Relaxed surfaces of La3RuN4S (Pnma)

Miller indices refer to the conventional cell with roughly a = 10.6 Å, b = 8.0 Å, c = 7.5 Å. A slab's termination, or an adsorbate's site, needn't be the most stable one. Unless it was free, the lattice is the bulk crystal's, which may come from another functional.

A (111) slab (36 La, 48 N, 12 Ru and 12 S atoms, net moment 2 μB), relaxed in r2SCAN with the first 38 atoms held:
108
Lattice="10.7305 0 0 5.064 12.0787 0 0 0 29.8035" pbc="T T F"
La 2.09 4.34 12.381
La 13.705 7.738 12.621
S 5.778 8.467 13.037
Ru 2.55 0.959 13.132
S 11.144 8.992 13.297
N 7.131 5.002 13.421
N 4.126 0.096 13.482
N 14.028 10.993 13.519
La 10.11 1.201 13.628
La 9.714 6.153 13.579
La 8.339 9.765 13.624
N 3.991 5.63 13.743
N 6.438 11.629 13.823
N 7.456 1.951 14.165
La 11.446 11.817 14.338
N 2.091 2.345 14.36
N 11.97 5.69 14.383
Ru 7.915 3.768 14.522
La 4.745 3.227 14.631
La 5.985 6.476 15.173
Ru 2.815 5.935 15.281
N 9.491 4.013 15.42
N 8.639 7.358 15.444
La 4.349 9.965 15.465
N 3.274 7.752 15.639
N 9.356 10.152 15.981
N 6.74 4.073 16.061
La 11.747 3.55 16.224
La 11.351 8.502 16.175
La 7.455 12.017 16.18
N 6.604 9.607 16.321
N 12.497 10.789 16.284
N 3.599 4.701 16.383
S 10.317 0.711 16.507
Ru 8.18 8.744 16.671
S 4.952 1.236 16.766
La 7.756 1.965 17.182
La 8.641 5.363 17.422
S 11.063 10.884 8.133
N 9.224 2.439 8.22
La 8.329 10.38 8.236
S 5.453 11.177 8.259
N 12.641 7.368 8.542
La 4.521 3.033 8.601
Ru 7.777 3.283 8.742
N 3.262 1.243 8.825
La 8.361 0.17 8.859
La 4.095 8.45 8.945
N 9.255 8.284 9.131
N 6.545 1.904 9.327
N 2.117 4.238 9.323
La 1.052 1.936 9.352
Ru 12.925 6.002 9.62
N 7.435 4.776 9.668
La 9.637 5.882 9.825
N 6.279 8.173 9.851
La 11.274 8.944 10.209
N 3.814 6.55 10.522
Ru 7.883 8.405 10.519
N 13.857 9.752 10.597
N 8.3 10.296 10.716
La 4.445 0.343 10.751
N 9.376 0.445 11.134
N 11.902 6.452 11.22
La 5.699 10.866 11.302
La 6.022 5.946 11.393
N 1.755 1.131 11.495
La 7.489 2.341 11.552
S 4.676 3.202 11.607
N 8.584 7.084 11.623
N 11.699 11.921 11.671
S 10.093 3.658 11.847
Ru 13.285 11.1 11.869
S 11.401 6.066 17.92
Ru 13.265 10.668 17.933
N 2.144 2.667 18.181
S 6.045 6.539 18.175
La 3.255 7.394 18.221
N 14.843 9.82 18.165
N 8.991 8.592 18.304
La 4.729 3.774 18.39
N 9.566 3.247 18.524
La 10.098 10.908 18.502
N 12.118 9.239 18.686
N 7.553 11.512 19.126
N 6.91 3.236 19.249
La 6.349 9.359 19.168
N 12.712 12.009 19.217
Ru 2.879 1.34 19.257
La 10.215 0.792 19.578
N 4.446 1.613 19.997
La 11.799 3.876 19.978
Ru 8.573 3.668 20.156
N 3.305 5.003 20.166
La 9.756 7.713 20.419
N 8.782 5.455 20.524
N 4.183 7.798 20.61
N 1.51 1.531 20.674
La 6.664 1.294 20.836
N 7.511 8.204 20.926
La 13.092 9.627 20.927
La 6.464 6.364 21.077
Ru 3.001 6.502 21.098
N 8.906 2.249 21.206
N 12.213 7.259 21.532
S 10.353 10.64 21.545
S 4.851 10.857 21.608
La 7.511 11.666 21.604

A (100) slab (12 La, 16 N, 4 Ru and 4 S atoms), relaxed in r2SCAN with the first 12 atoms held:
36
Lattice="7.3715 0 0 0 7.7977 0 0 0 26.4659" pbc="T T F"
S 2.664 1.949 11.81
N 2.704 5.848 11.883
N 6.389 1.949 12.322
S 6.349 5.848 12.395
La 4.459 0.122 13.233
La 4.459 3.776 13.233
Ru 2.036 5.848 13.67
La 0.583 1.949 14.229
N 1.459 4.225 14.288
N 1.459 7.472 14.288
N 3.747 5.848 14.625
N 3.624 1.949 14.992
La 6.685 0.576 8.021
N 6.599 5.949 8.482
Ru 0.954 5.721 8.67
N 1.905 7.358 8.884
La 2.768 1.826 8.994
N 2.123 4.34 8.962
N 4.832 0.605 9.355
N 0.166 1.755 9.75
La 4.035 5.924 9.788
N 4.902 3.585 10.285
Ru 5.659 2.043 10.511
La 0.686 3.876 11.08
La 0.845 7.648 11.275
N 5.958 0.449 15.161
N 6.07 3.475 15.266
La 6.766 5.931 15.499
Ru 5.239 1.964 15.921
La 2.763 4.015 16.533
La 2.92 7.566 16.475
N 0.839 5.166 17.198
S 1.117 1.738 17.345
N 4.849 2.108 17.604
S 4.734 5.779 17.831
La 6.766 3.814 18.22
